Relaxed point defects in ZnZr8N4 (I4/m)

Each is one defect in a periodic cell, named by the atoms that it adds and removes. Nearby atoms may have rearranged, and its site needn't be the most stable one. Unless it was free, the lattice is the bulk crystal's, which may come from another functional.

Nb in place of one Zn atom (N20NbZn4Zr40, net moment 0.9 μB), relaxed in r2SCAN:
65
Lattice="0 11.3132 0 5.6566 -5.6566 8.2322 22.6264 0 16.4644" pbc="T T T"
Zr 2.069 1.642 1.641
Zr 1.806 6.124 1.642
Zr 1.644 9.249 1.641
N 2.073 3.91 1.65
Zr 3.85 -0.463 3.295
N 3.599 1.752 3.308
Zr 3.599 4.02 3.296
Zr 4.023 7.721 3.296
N 3.911 -2.059 4.927
Zr 5.196 1.814 4.941
Zr 6.127 9.505 4.94
Zn 5.658 5.658 5.05
Zr 7.463 0.468 6.592
Zr 7.301 3.592 6.595
Zr 7.726 7.299 6.594
N 7.73 9.567 6.585
Nb 5.66 -5.654 8.233
Zr 6.134 -1.859 8.234
Zr 9.264 -1.625 8.234
N 7.422 2.046 8.234
Zr 9.691 2.055 8.233
Zr 9.456 5.186 8.234
N 9.273 7.42 8.234
Zn 11.315 0.001 9.88
N 9.569 3.589 9.882
Zr 11.782 3.858 9.875
Zr 10.852 7.461 9.874
N 13.065 7.729 9.882
Zr 12.955 -2.059 11.528
Zr 13.379 1.64 11.528
N 13.378 3.909 11.54
Zr 13.129 6.124 11.526
N 15.224 9.255 11.54
N 13.068 -3.592 13.159
Zr 15.163 -0.463 13.173
N 14.912 1.752 13.159
Zr 14.913 4.02 13.171
Zr 15.337 7.721 13.171
N 15.226 -2.067 14.817
Zr 17.439 -1.798 14.824
Zr 16.508 1.804 14.825
N 18.722 2.072 14.817
Zn 16.971 5.657 14.819
N 19.017 -1.759 16.466
Zr 18.834 0.476 16.466
Zr 18.599 3.607 16.466
N 20.869 3.614 16.466
Zr 19.025 7.284 16.466
Zr 22.158 7.519 16.466
N 20.56 -3.907 18.114
Zr 20.563 -1.64 18.104
Zr 20.989 2.07 18.105
Zr 20.829 5.194 18.107
Zn 22.627 0.001 19.65
Zr 22.166 -3.843 19.758
Zr 23.096 3.849 19.759
N 24.381 7.721 19.772
Zr 24.269 -2.059 21.403
Zr 24.692 1.64 21.404
N 24.692 3.909 21.392
Zr 24.443 6.124 21.405
N 26.217 1.75 23.05
Zr 26.646 -3.587 23.059
Zr 26.486 -0.463 23.056
Zr 26.219 4.017 23.059
